Relaxed surfaces of RuZrIn8B10O30 (P-1)

Miller indices refer to the conventional cell with roughly a = 7.6 Å, b = 8.4 Å, c = 9.0 Å, alpha = 81.1°, beta = 100.5°, gamma = 111.6°. A slab's termination, or an adsorbate's site, needn't be the most stable one. Unless it was free, the lattice is the bulk crystal's, which may come from another functional.

A (013) slab with CO added as an adsorbate (30 B, 1 C, 24 In, 91 O, 3 Ru and 3 Zr atoms), relaxed in r2SCAN with the first 50 atoms held:
152
Lattice="7.5746 0 0 -0.0449 24.1718 0 0 0 22.3769" pbc="T T F"
O 7.331 0.765 6.285
O 3.525 4.12 6.303
O 7.323 10.442 6.292
O 3.529 13.752 6.315
O 7.249 15.298 6.292
O 3.503 18.593 6.27
O 7.27 20.114 6.3
O 3.501 23.401 6.291
O 7.311 5.681 6.409
O 3.569 8.912 6.395
O 6.44 3.496 6.92
B 6.435 0.072 7.01
O 2.645 1.344 6.963
B 2.65 4.817 7.043
O 2.575 6.229 7.046
B 6.442 9.747 7.037
O 2.618 11.023 6.99
O 6.387 13.165 6.965
B 2.631 14.447 7.043
B 6.405 14.557 7.021
O 2.632 15.855 6.984
O 6.387 17.996 6.988
B 2.608 19.285 6.993
B 6.393 19.398 7.024
O 2.582 20.687 6.975
O 6.372 22.841 6.992
B 2.618 24.111 7.01
In 0.727 2.37 7.145
B 6.403 4.886 7.068
O 6.466 8.34 7.051
B 2.668 9.619 7.061
In 4.474 12.114 7.132
In 4.47 16.992 7.149
In 4.499 2.497 7.153
Zr 0.706 7.233 7.189
Ru 4.514 7.262 7.168
In 0.706 12.068 7.168
In 0.696 16.841 7.198
In 0.655 21.709 7.186
In 4.456 21.791 7.162
O 5.505 0.717 7.85
O 1.68 18.639 7.836
O 1.714 4.153 7.87
O 5.504 5.461 7.928
O 1.696 8.991 7.897
O 5.523 10.403 7.874
O 1.692 13.827 7.87
O 5.486 15.175 7.925
O 5.462 20.033 7.876
O 1.685 23.479 7.864
O 0.414 6.605 9.103
O 4.214 7.921 9.102
O 0.435 1.744 9.16
O 4.211 3.081 9.179
O 0.417 11.419 9.177
O 4.219 12.807 9.176
O 0.43 16.232 9.2
O 4.195 17.603 9.171
O 0.391 21.063 9.212
O 4.148 22.45 9.18
In 1.42 0.007 9.921
O 3.317 1.016 9.947
B 3.315 2.39 9.947
B 7.116 2.432 9.938
O 7.118 3.805 9.947
In 5.193 4.83 9.946
O 3.298 5.871 9.935
B 3.317 7.247 9.881
B 7.084 7.281 9.93
In 5.194 9.661 9.903
O 3.323 10.732 9.928
B 3.288 12.106 9.93
B 7.096 12.111 9.941
O 7.053 13.492 9.929
Ru 1.407 14.504 9.937
Zr 5.192 14.504 9.937
O 3.335 15.521 9.946
B 3.292 16.904 9.934
B 7.097 16.902 9.945
O 7.062 18.276 9.947
In 1.383 19.297 9.904
O 3.276 20.364 9.924
O 7.082 23.129 9.941
In 5.195 24.165 9.942
In 1.433 4.82 9.954
O 7.108 8.642 9.957
In 1.426 9.712 9.967
In 5.198 19.357 9.978
B 3.299 21.723 9.951
B 7.056 21.747 9.998
O 6.218 1.742 10.706
O 2.418 3.081 10.719
O 6.23 6.559 10.7
O 2.429 7.947 10.668
O 6.194 11.412 10.707
O 2.382 12.777 10.676
O 6.165 16.202 10.699
O 2.395 17.593 10.697
O 6.156 21.091 10.775
O 2.399 22.399 10.783
O 1.143 0.683 11.999
O 4.923 4.122 12.029
O 1.128 5.533 12.012
O 4.923 8.975 12.002
O 1.131 10.368 12.039
O 4.901 13.834 11.953
O 1.12 15.178 12.005
O 4.857 18.612 12.012
O 1.106 20.031 11.977
O 4.892 23.525 11.988
In 5.933 2.352 12.729
In 2.127 2.465 12.736
In 5.927 7.217 12.718
In 2.154 7.302 12.692
In 5.915 12.017 12.728
In 2.114 12.167 12.679
In 2.106 16.935 12.702
In 5.91 16.894 12.741
Zr 2.098 21.778 12.693
B 0.205 0.035 12.83
B 0.18 14.561 12.833
B 3.936 19.264 12.846
B 0.141 19.383 12.799
O 3.91 20.677 12.843
O 0.217 22.789 12.822
B 3.975 24.126 12.818
O 3.995 1.342 12.948
O 0.213 3.496 12.911
B 3.992 4.766 12.869
B 0.195 4.901 12.867
O 4.01 6.168 12.889
O 0.227 8.321 12.901
B 3.992 9.611 12.853
B 0.202 9.723 12.882
O 3.998 11.014 12.888
O 0.178 13.154 12.893
B 3.981 14.451 12.856
O 3.999 15.844 12.911
O 0.196 17.98 12.856
Ru 5.862 21.774 12.87
O 3.03 23.353 13.448
O 6.805 20.057 13.484
O 6.921 0.742 13.575
O 3.098 4.07 13.593
O 6.885 5.608 13.585
O 3.114 8.897 13.578
O 6.882 10.416 13.606
O 3.135 13.712 13.583
O 6.858 15.26 13.56
O 3.044 18.573 13.578
C 5.615 22.273 14.579
O 5.462 22.562 15.686

A (013) slab with H2O added as an adsorbate (30 B, 2 H, 24 In, 91 O, 3 Ru and 3 Zr atoms), relaxed in r2SCAN with the first 50 atoms held:
153
Lattice="7.5746 0 0 -0.0449 24.1718 0 0 0 22.3769" pbc="T T F"
O 7.331 0.765 6.285
O 3.525 4.12 6.303
O 7.323 10.442 6.292
O 3.529 13.752 6.315
O 7.249 15.298 6.292
O 3.503 18.593 6.27
O 7.27 20.114 6.3
O 3.501 23.401 6.291
O 7.311 5.681 6.409
O 3.569 8.912 6.395
O 6.44 3.496 6.92
B 6.435 0.072 7.01
O 2.645 1.344 6.963
B 2.65 4.817 7.043
O 2.575 6.229 7.046
B 6.442 9.747 7.037
O 2.618 11.023 6.99
O 6.387 13.165 6.965
B 2.631 14.447 7.043
B 6.405 14.557 7.021
O 2.632 15.855 6.984
O 6.387 17.996 6.988
B 2.608 19.285 6.993
B 6.393 19.398 7.024
O 2.582 20.687 6.975
O 6.372 22.841 6.992
B 2.618 24.111 7.01
In 0.727 2.37 7.145
B 6.403 4.886 7.068
O 6.466 8.34 7.051
B 2.668 9.619 7.061
In 4.474 12.114 7.132
In 4.47 16.992 7.149
In 4.499 2.497 7.153
Zr 0.706 7.233 7.189
Ru 4.514 7.262 7.168
In 0.706 12.068 7.168
In 0.696 16.841 7.198
In 0.655 21.709 7.186
In 4.456 21.791 7.162
O 5.505 0.717 7.85
O 1.68 18.639 7.836
O 1.714 4.153 7.87
O 5.504 5.461 7.928
O 1.696 8.991 7.897
O 5.523 10.403 7.874
O 1.692 13.827 7.87
O 5.486 15.175 7.925
O 5.462 20.033 7.876
O 1.685 23.479 7.864
O 0.413 6.605 9.104
O 4.214 7.92 9.103
O 0.437 1.746 9.164
O 4.211 3.081 9.181
O 0.416 11.418 9.177
O 4.221 12.805 9.178
O 0.43 16.226 9.199
O 4.195 17.596 9.173
O 0.404 21.067 9.206
O 4.146 22.45 9.18
In 1.418 0 9.926
O 3.306 1.023 9.948
B 3.31 2.395 9.947
B 7.12 2.434 9.943
In 5.192 4.831 9.946
O 3.296 5.871 9.938
B 3.316 7.248 9.882
B 7.083 7.281 9.93
In 5.194 9.663 9.902
O 3.323 10.731 9.928
B 3.29 12.106 9.931
B 7.096 12.11 9.942
O 7.052 13.491 9.93
Ru 1.407 14.503 9.94
Zr 5.194 14.507 9.939
O 3.334 15.515 9.947
B 3.292 16.898 9.937
B 7.1 16.898 9.947
O 7.065 18.27 9.947
In 1.385 19.293 9.902
O 3.278 20.365 9.932
O 7.083 23.126 9.946
In 5.192 24.166 9.933
O 7.118 3.806 9.952
In 1.43 4.824 9.953
O 7.107 8.642 9.958
In 1.426 9.715 9.968
In 5.195 19.347 9.983
B 3.301 21.725 9.958
B 7.066 21.742 9.992
O 6.224 1.741 10.713
O 2.418 3.092 10.722
O 6.231 6.558 10.702
O 2.425 7.946 10.668
O 6.196 11.41 10.709
O 2.383 12.775 10.677
O 6.169 16.2 10.704
O 2.397 17.589 10.701
O 6.175 21.063 10.757
O 2.402 22.404 10.791
O 1.126 0.717 12.017
O 4.918 4.12 12.032
O 1.122 5.522 12.024
O 4.92 8.977 12.002
O 1.132 10.369 12.042
O 4.9 13.835 11.954
O 1.122 15.183 12.009
O 4.868 18.619 12.026
O 1.127 20.013 11.965
O 4.869 23.568 11.964
In 5.924 2.34 12.723
In 2.128 2.489 12.739
In 5.926 7.224 12.717
In 2.152 7.302 12.692
In 5.915 12.022 12.728
In 2.115 12.172 12.68
In 2.106 16.948 12.711
In 5.915 16.9 12.748
Zr 2.098 21.743 12.694
Ru 5.883 21.785 12.744
B 0.225 0.028 12.843
B 0.182 14.565 12.835
B 0.153 19.399 12.822
O 0.255 22.8 12.832
B 3.956 24.131 12.811
O 0.198 3.491 12.93
B 3.995 4.772 12.875
B 0.183 4.898 12.877
O 4.011 6.173 12.887
O 0.227 8.322 12.903
B 3.99 9.613 12.855
B 0.202 9.726 12.883
O 3.997 11.014 12.892
O 0.18 13.156 12.895
B 3.982 14.455 12.858
O 4 15.846 12.912
O 0.195 17.992 12.885
B 3.947 19.272 12.863
O 3.919 20.681 12.861
O 3.981 1.35 12.984
O 6.862 20.126 13.503
O 3.058 23.337 13.488
O 6.914 0.707 13.616
O 3.103 4.082 13.61
O 6.873 5.61 13.591
O 3.114 8.895 13.58
O 6.88 10.417 13.605
O 3.14 13.713 13.587
O 6.859 15.261 13.563
O 3.057 18.574 13.596
H 6.072 23.516 14.555
O 5.69 22.62 14.708
H 4.748 22.763 14.875

A (013) slab with H2O added as an adsorbate (30 B, 2 H, 24 In, 91 O, 3 Ru and 3 Zr atoms), relaxed in r2SCAN with the first 50 atoms held:
153
Lattice="7.5746 0 0 -0.0449 24.1718 0 0 0 22.3769" pbc="T T F"
O 7.331 0.765 6.285
O 3.525 4.12 6.303
O 7.323 10.442 6.292
O 3.529 13.752 6.315
O 7.249 15.298 6.292
O 3.503 18.593 6.27
O 7.27 20.114 6.3
O 3.501 23.401 6.291
O 7.311 5.681 6.409
O 3.569 8.912 6.395
O 6.44 3.496 6.92
B 6.435 0.072 7.01
O 2.645 1.344 6.963
B 2.65 4.817 7.043
O 2.575 6.229 7.046
B 6.442 9.747 7.037
O 2.618 11.023 6.99
O 6.387 13.165 6.965
B 2.631 14.447 7.043
B 6.405 14.557 7.021
O 2.632 15.855 6.984
O 6.387 17.996 6.988
B 2.608 19.285 6.993
B 6.393 19.398 7.024
O 2.582 20.687 6.975
O 6.372 22.841 6.992
B 2.618 24.111 7.01
In 0.727 2.37 7.145
B 6.403 4.886 7.068
O 6.466 8.34 7.051
B 2.668 9.619 7.061
In 4.474 12.114 7.132
In 4.47 16.992 7.149
In 4.499 2.497 7.153
Zr 0.706 7.233 7.189
Ru 4.514 7.262 7.168
In 0.706 12.068 7.168
In 0.696 16.841 7.198
In 0.655 21.709 7.186
In 4.456 21.791 7.162
O 5.505 0.717 7.85
O 1.68 18.639 7.836
O 1.714 4.153 7.87
O 5.504 5.461 7.928
O 1.696 8.991 7.897
O 5.523 10.403 7.874
O 1.692 13.827 7.87
O 5.486 15.175 7.925
O 5.462 20.033 7.876
O 1.685 23.479 7.864
O 0.416 6.603 9.103
O 4.217 7.918 9.103
O 0.437 1.748 9.16
O 4.214 3.083 9.18
O 0.416 11.416 9.175
O 4.233 12.816 9.182
O 0.407 16.227 9.209
O 4.187 17.592 9.162
O 0.382 21.064 9.213
O 4.164 22.448 9.18
In 1.42 0.017 9.92
In 5.239 0.004 9.934
O 3.313 1.022 9.941
B 3.314 2.395 9.945
B 7.119 2.438 9.939
O 7.12 3.808 9.948
In 5.195 4.834 9.946
O 3.3 5.869 9.937
B 3.319 7.247 9.882
B 7.088 7.28 9.931
In 5.196 9.662 9.902
O 3.329 10.736 9.922
B 3.3 12.114 9.927
B 7.095 12.106 9.941
O 7.05 13.486 9.93
Ru 1.402 14.499 9.936
B 3.287 16.894 9.929
O 7.062 18.281 9.947
In 1.379 19.29 9.904
O 3.268 20.37 9.909
B 3.302 21.727 9.94
In 1.434 4.824 9.955
O 7.111 8.64 9.958
In 1.431 9.716 9.965
Zr 5.21 14.53 9.956
O 3.332 15.514 9.95
B 7.089 16.903 9.974
In 5.191 19.339 9.963
B 7.07 21.758 10.007
O 7.088 23.135 9.956
O 6.225 1.744 10.708
O 2.417 3.083 10.72
O 6.237 6.555 10.702
O 2.428 7.945 10.667
O 6.2 11.402 10.709
O 2.384 12.774 10.672
O 6.166 16.217 10.749
O 2.388 17.587 10.689
O 6.181 21.079 10.791
O 2.401 22.413 10.768
O 1.151 0.668 12.021
O 4.924 4.112 12.028
O 1.133 5.52 12.02
O 4.923 8.959 11.999
O 1.137 10.348 12.042
O 4.898 13.82 11.956
O 1.131 15.147 11.996
O 4.824 18.615 11.951
O 1.116 20.048 11.987
O 4.89 23.525 11.962
In 5.936 2.346 12.728
In 2.136 2.46 12.735
In 5.929 7.209 12.721
In 2.158 7.297 12.691
In 5.917 12.008 12.727
In 2.12 12.15 12.671
In 2.105 16.904 12.684
Ru 5.867 21.736 12.722
Zr 2.111 21.805 12.678
B 0.203 0.016 12.842
B 0.19 14.532 12.827
O 0.233 17.982 12.836
B 3.914 19.263 12.775
B 0.183 19.37 12.806
O 3.901 20.671 12.816
O 0.228 22.774 12.845
B 3.997 24.116 12.822
O 4.001 1.332 12.95
O 0.218 3.483 12.918
B 3.996 4.756 12.873
B 0.198 4.889 12.872
O 4.012 6.157 12.892
O 0.23 8.305 12.907
B 3.998 9.597 12.854
B 0.203 9.708 12.883
O 4.003 10.997 12.885
O 0.186 13.122 12.877
B 3.974 14.429 12.86
O 3.98 15.82 12.914
In 5.893 16.899 12.881
O 6.852 20.059 13.525
O 3.095 23.328 13.498
O 6.901 0.714 13.576
O 3.11 4.056 13.604
O 6.882 5.593 13.586
O 3.125 8.881 13.586
O 6.879 10.398 13.601
O 3.142 13.681 13.595
O 6.889 15.228 13.566
O 3.063 18.563 13.568
H 6.056 18.955 14.415
O 5.605 18.098 14.721
H 4.652 18.29 14.783

A (013) slab with H2O added as an adsorbate (30 B, 2 H, 24 In, 91 O, 3 Ru and 3 Zr atoms), relaxed in r2SCAN with the first 50 atoms held:
153
Lattice="7.5746 0 0 -0.0449 24.1718 0 0 0 22.3769" pbc="T T F"
O 7.331 0.765 6.285
O 3.525 4.12 6.303
O 7.323 10.442 6.292
O 3.529 13.752 6.315
O 7.249 15.298 6.292
O 3.503 18.593 6.27
O 7.27 20.114 6.3
O 3.501 23.401 6.291
O 7.311 5.681 6.409
O 3.569 8.912 6.395
O 6.44 3.496 6.92
B 6.435 0.072 7.01
O 2.645 1.344 6.963
B 2.65 4.817 7.043
O 2.575 6.229 7.046
B 6.442 9.747 7.037
O 2.618 11.023 6.99
O 6.387 13.165 6.965
B 2.631 14.447 7.043
B 6.405 14.557 7.021
O 2.632 15.855 6.984
O 6.387 17.996 6.988
B 2.608 19.285 6.993
B 6.393 19.398 7.024
O 2.582 20.687 6.975
O 6.372 22.841 6.992
B 2.618 24.111 7.01
In 0.727 2.37 7.145
B 6.403 4.886 7.068
O 6.466 8.34 7.051
B 2.668 9.619 7.061
In 4.474 12.114 7.132
In 4.47 16.992 7.149
In 4.499 2.497 7.153
Zr 0.706 7.233 7.189
Ru 4.514 7.262 7.168
In 0.706 12.068 7.168
In 0.696 16.841 7.198
In 0.655 21.709 7.186
In 4.456 21.791 7.162
O 5.505 0.717 7.85
O 1.68 18.639 7.836
O 1.714 4.153 7.87
O 5.504 5.461 7.928
O 1.696 8.991 7.897
O 5.523 10.403 7.874
O 1.692 13.827 7.87
O 5.486 15.175 7.925
O 5.462 20.033 7.876
O 1.685 23.479 7.864
O 0.415 6.61 9.104
O 4.209 7.924 9.099
O 0.46 1.73 9.168
O 4.209 3.089 9.173
O 0.413 11.418 9.179
O 4.214 12.809 9.179
O 0.426 16.231 9.201
O 4.198 17.589 9.175
O 0.365 21.05 9.19
O 4.149 22.437 9.196
O 3.318 1.026 9.942
B 3.315 2.395 9.945
B 7.134 2.423 9.932
O 7.129 3.801 9.933
In 5.2 4.82 9.944
O 3.301 5.873 9.937
B 3.318 7.246 9.882
B 7.082 7.281 9.928
In 5.189 9.654 9.9
O 3.32 10.733 9.931
B 3.283 12.105 9.931
B 7.09 12.106 9.94
O 7.047 13.489 9.928
Ru 1.395 14.496 9.929
Zr 5.191 14.502 9.929
B 3.298 16.896 9.94
B 7.097 16.905 9.947
In 1.396 19.327 9.912
In 5.194 19.368 9.947
O 3.286 20.353 9.916
O 7.091 23.129 9.942
In 5.192 24.164 9.931
In 1.437 4.815 9.952
O 7.105 8.644 9.958
In 1.424 9.704 9.963
O 3.328 15.514 9.956
O 7.065 18.275 9.965
B 3.28 21.73 9.989
B 7.073 21.757 9.993
In 1.408 24.139 9.959
O 6.222 1.748 10.694
O 2.43 3.094 10.724
O 6.225 6.562 10.696
O 2.432 7.951 10.67
O 6.182 11.414 10.704
O 2.375 12.777 10.676
O 6.168 16.196 10.704
O 2.411 17.593 10.715
O 6.186 21.075 10.777
O 2.38 22.369 10.809
O 1.134 0.713 12.019
O 4.931 4.139 12.031
O 1.124 5.542 12.007
O 4.92 8.985 12.008
O 1.118 10.37 12.033
O 4.889 13.857 11.967
O 1.074 15.147 11.978
O 4.855 18.553 11.997
O 1.121 19.987 11.959
O 4.927 23.563 11.966
In 5.935 2.354 12.714
In 2.135 2.472 12.736
In 5.926 7.214 12.715
In 2.151 7.297 12.691
In 5.9 12.003 12.725
In 2.102 12.155 12.673
In 2.082 16.877 12.659
In 5.946 16.874 12.738
Ru 5.884 21.752 12.692
B 0.158 14.532 12.834
B 4.052 19.33 12.796
B 0.156 19.374 12.774
O 3.984 20.681 12.754
B 4.004 24.136 12.803
B 0.199 0.062 12.851
O 4.001 1.359 12.932
O 0.215 3.507 12.909
B 3.996 4.776 12.871
B 0.197 4.907 12.868
O 4.012 6.181 12.895
O 0.223 8.323 12.898
B 3.982 9.613 12.855
B 0.195 9.721 12.882
O 3.986 11.02 12.896
O 0.159 13.133 12.903
B 3.957 14.463 12.855
O 3.974 15.868 12.926
O 0.249 17.956 12.922
Zr 2.039 21.776 12.921
O 0.217 22.826 12.854
O 6.77 20.026 13.417
O 3.11 23.354 13.478
O 6.912 0.763 13.603
O 3.1 4.084 13.594
O 6.895 5.62 13.594
O 3.098 8.904 13.574
O 6.879 10.415 13.611
O 3.093 13.734 13.568
O 6.859 15.243 13.582
O 3.169 18.608 13.645
H 2.614 19.28 14.167
O 1.85 20.643 14.604
H 0.964 20.476 14.947

A (013) slab with H2O added as an adsorbate (30 B, 2 H, 24 In, 91 O, 3 Ru and 3 Zr atoms), relaxed in r2SCAN with the first 50 atoms held:
153
Lattice="7.5746 0 0 -0.0449 24.1718 0 0 0 22.3769" pbc="T T F"
O 7.331 0.765 6.285
O 3.525 4.12 6.303
O 7.323 10.442 6.292
O 3.529 13.752 6.315
O 7.249 15.298 6.292
O 3.503 18.593 6.27
O 7.27 20.114 6.3
O 3.501 23.401 6.291
O 7.311 5.681 6.409
O 3.569 8.912 6.395
O 6.44 3.496 6.92
B 6.435 0.072 7.01
O 2.645 1.344 6.963
B 2.65 4.817 7.043
O 2.575 6.229 7.046
B 6.442 9.747 7.037
O 2.618 11.023 6.99
O 6.387 13.165 6.965
B 2.631 14.447 7.043
B 6.405 14.557 7.021
O 2.632 15.855 6.984
O 6.387 17.996 6.988
B 2.608 19.285 6.993
B 6.393 19.398 7.024
O 2.582 20.687 6.975
O 6.372 22.841 6.992
B 2.618 24.111 7.01
In 0.727 2.37 7.145
B 6.403 4.886 7.068
O 6.466 8.34 7.051
B 2.668 9.619 7.061
In 4.474 12.114 7.132
In 4.47 16.992 7.149
In 4.499 2.497 7.153
Zr 0.706 7.233 7.189
Ru 4.514 7.262 7.168
In 0.706 12.068 7.168
In 0.696 16.841 7.198
In 0.655 21.709 7.186
In 4.456 21.791 7.162
O 5.505 0.717 7.85
O 1.68 18.639 7.836
O 1.714 4.153 7.87
O 5.504 5.461 7.928
O 1.696 8.991 7.897
O 5.523 10.403 7.874
O 1.692 13.827 7.87
O 5.486 15.175 7.925
O 5.462 20.033 7.876
O 1.685 23.479 7.864
O 0.415 6.608 9.104
O 4.214 7.923 9.101
O 0.452 1.736 9.165
O 4.211 3.086 9.176
O 0.417 11.419 9.178
O 4.218 12.806 9.177
O 0.43 16.232 9.201
O 4.196 17.593 9.171
O 0.367 21.056 9.198
O 4.15 22.443 9.19
O 3.315 1.025 9.943
B 3.315 2.395 9.945
B 7.129 2.428 9.934
O 7.127 3.804 9.939
In 5.199 4.826 9.945
O 3.302 5.873 9.938
B 3.319 7.248 9.882
B 7.085 7.282 9.93
In 5.193 9.659 9.902
O 3.322 10.732 9.931
B 3.287 12.105 9.931
B 7.096 12.109 9.941
O 7.052 13.491 9.93
Ru 1.404 14.503 9.937
Zr 5.193 14.502 9.933
B 3.294 16.898 9.935
B 7.096 16.904 9.943
O 7.058 18.276 9.948
In 1.388 19.311 9.903
O 3.281 20.358 9.917
In 1.395 24.156 9.944
In 5.193 24.168 9.93
In 1.436 4.82 9.953
O 7.108 8.644 9.959
In 1.426 9.709 9.965
O 3.333 15.516 9.951
In 5.187 19.356 9.968
B 3.288 21.727 9.973
B 7.069 21.756 10.001
O 7.089 23.131 9.953
O 6.223 1.747 10.699
O 2.425 3.092 10.722
O 6.23 6.56 10.699
O 2.432 7.95 10.67
O 6.192 11.413 10.707
O 2.381 12.777 10.678
O 6.167 16.197 10.699
O 2.402 17.593 10.702
O 6.178 21.078 10.787
O 2.389 22.381 10.8
O 1.089 20.015 11.939
O 1.138 0.7 12.02
O 4.93 4.132 12.031
O 1.128 5.538 12.013
O 4.924 8.979 12.006
O 1.128 10.369 12.038
O 4.898 13.842 11.959
O 1.113 15.174 12.002
O 4.855 18.583 12.014
O 4.909 23.55 11.961
In 5.939 2.354 12.718
In 2.135 2.472 12.735
In 5.929 7.217 12.718
In 2.155 7.302 12.692
In 5.914 12.015 12.727
In 2.112 12.161 12.677
In 2.109 16.93 12.686
In 5.917 16.876 12.735
Ru 5.875 21.746 12.714
B 0.201 0.046 12.85
B 0.181 14.555 12.837
B 3.966 19.278 12.837
B 0.135 19.378 12.755
O 3.942 20.666 12.808
Zr 2.079 21.789 12.82
B 4.002 24.136 12.803
O 4.003 1.354 12.938
O 0.217 3.503 12.915
B 3.997 4.772 12.872
B 0.199 4.905 12.871
O 4.013 6.176 12.895
O 0.227 8.324 12.903
B 3.992 9.613 12.855
B 0.202 9.724 12.884
O 3.998 11.017 12.892
O 0.177 13.151 12.898
B 3.973 14.451 12.859
O 3.99 15.848 12.922
O 0.205 17.974 12.862
O 0.227 22.807 12.856
O 6.825 20.062 13.487
O 3.097 23.351 13.473
O 6.906 0.745 13.593
O 3.104 4.077 13.597
O 6.892 5.615 13.593
O 3.111 8.901 13.578
O 6.885 10.419 13.61
O 3.126 13.714 13.584
O 6.865 15.257 13.574
O 3.074 18.585 13.616
H 2.24 19.713 14.43
O 1.75 20.58 14.647
H 0.793 20.37 14.699

A (013) slab (30 B, 24 In, 90 O, 3 Ru and 3 Zr atoms), relaxed in r2SCAN with the first 50 atoms held:
150
Lattice="7.5746 0 0 -0.0449 24.1718 0 0 0 22.3769" pbc="T T F"
O 7.331 0.765 6.285
O 3.525 4.12 6.303
O 7.323 10.442 6.292
O 3.529 13.752 6.315
O 7.249 15.298 6.292
O 3.503 18.593 6.27
O 7.27 20.114 6.3
O 3.501 23.401 6.291
O 7.311 5.681 6.409
O 3.569 8.912 6.395
O 6.44 3.496 6.92
B 6.435 0.072 7.01
O 2.645 1.344 6.963
B 2.65 4.817 7.043
O 2.575 6.229 7.046
B 6.442 9.747 7.037
O 2.618 11.023 6.99
O 6.387 13.165 6.965
B 2.631 14.447 7.043
B 6.405 14.557 7.021
O 2.632 15.855 6.984
O 6.387 17.996 6.988
B 2.608 19.285 6.993
B 6.393 19.398 7.024
O 2.582 20.687 6.975
O 6.372 22.841 6.992
B 2.618 24.111 7.01
In 0.727 2.37 7.145
B 6.403 4.886 7.068
O 6.466 8.34 7.051
B 2.668 9.619 7.061
In 4.474 12.114 7.132
In 4.47 16.992 7.149
In 4.499 2.497 7.153
Zr 0.706 7.233 7.189
Ru 4.514 7.262 7.168
In 0.706 12.068 7.168
In 0.696 16.841 7.198
In 0.655 21.709 7.186
In 4.456 21.791 7.162
O 5.505 0.717 7.85
O 1.68 18.639 7.836
O 1.714 4.153 7.87
O 5.504 5.461 7.928
O 1.696 8.991 7.897
O 5.523 10.403 7.874
O 1.692 13.827 7.87
O 5.486 15.175 7.925
O 5.462 20.033 7.876
O 1.685 23.479 7.864
O 0.414 6.606 9.103
O 4.214 7.921 9.102
O 0.438 1.747 9.16
O 4.21 3.086 9.177
O 0.417 11.418 9.177
O 4.219 12.805 9.177
O 0.43 16.23 9.2
O 4.193 17.595 9.171
O 0.382 21.059 9.208
O 4.153 22.446 9.182
In 1.423 0.01 9.927
In 5.237 0.003 9.932
O 3.31 1.024 9.937
B 3.312 2.396 9.943
B 7.119 2.437 9.938
O 7.121 3.809 9.945
In 5.195 4.83 9.948
O 3.299 5.871 9.937
B 3.318 7.247 9.882
B 7.084 7.281 9.93
In 5.194 9.66 9.903
O 3.323 10.731 9.929
B 3.288 12.105 9.931
B 7.096 12.109 9.941
O 7.052 13.49 9.93
Ru 1.406 14.503 9.939
Zr 5.193 14.502 9.938
O 3.334 15.515 9.948
B 3.291 16.896 9.936
B 7.097 16.9 9.946
O 7.062 18.274 9.948
In 1.385 19.293 9.906
O 3.279 20.362 9.922
O 7.087 23.134 9.944
In 1.434 4.822 9.955
O 7.108 8.642 9.958
In 1.427 9.711 9.967
In 5.192 19.346 9.976
B 3.301 21.723 9.953
B 7.069 21.758 9.997
O 6.219 1.748 10.703
O 2.419 3.087 10.721
O 6.23 6.559 10.7
O 2.429 7.947 10.669
O 6.195 11.41 10.707
O 2.382 12.775 10.676
O 6.167 16.199 10.701
O 2.396 17.588 10.7
O 6.174 21.084 10.779
O 2.394 22.396 10.779
O 1.139 0.686 12.008
O 4.925 4.117 12.031
O 1.126 5.528 12.017
O 4.924 8.973 12.004
O 1.131 10.366 12.04
O 4.9 13.832 11.954
O 1.119 15.18 12.006
O 4.868 18.607 12.011
O 1.116 20.011 11.97
O 4.882 23.544 11.951
In 5.93 2.338 12.727
In 2.129 2.464 12.736
In 5.927 7.214 12.719
In 2.154 7.298 12.692
In 5.916 12.015 12.728
In 2.114 12.164 12.678
In 2.105 16.939 12.708
In 5.914 16.89 12.744
Ru 5.877 21.746 12.712
Zr 2.099 21.766 12.695
B 0.205 0.021 12.836
B 0.181 14.559 12.834
B 3.945 19.263 12.842
B 0.149 19.389 12.816
O 3.92 20.67 12.828
O 0.235 22.781 12.832
B 3.981 24.118 12.809
O 0.21 3.491 12.918
B 3.994 4.762 12.872
B 0.193 4.895 12.872
O 4.011 6.165 12.89
O 0.227 8.319 12.903
B 3.992 9.608 12.854
B 0.202 9.721 12.883
O 3.998 11.011 12.89
O 0.179 13.152 12.892
B 3.98 14.45 12.857
O 3.999 15.842 12.913
O 0.194 17.985 12.888
O 3.989 1.336 12.959
O 6.838 20.106 13.491
O 3.07 23.323 13.463
O 6.904 0.716 13.578
O 3.101 4.067 13.598
O 6.884 5.606 13.59
O 3.114 8.893 13.579
O 6.883 10.415 13.608
O 3.134 13.71 13.584
O 6.859 15.255 13.565
O 3.058 18.57 13.583
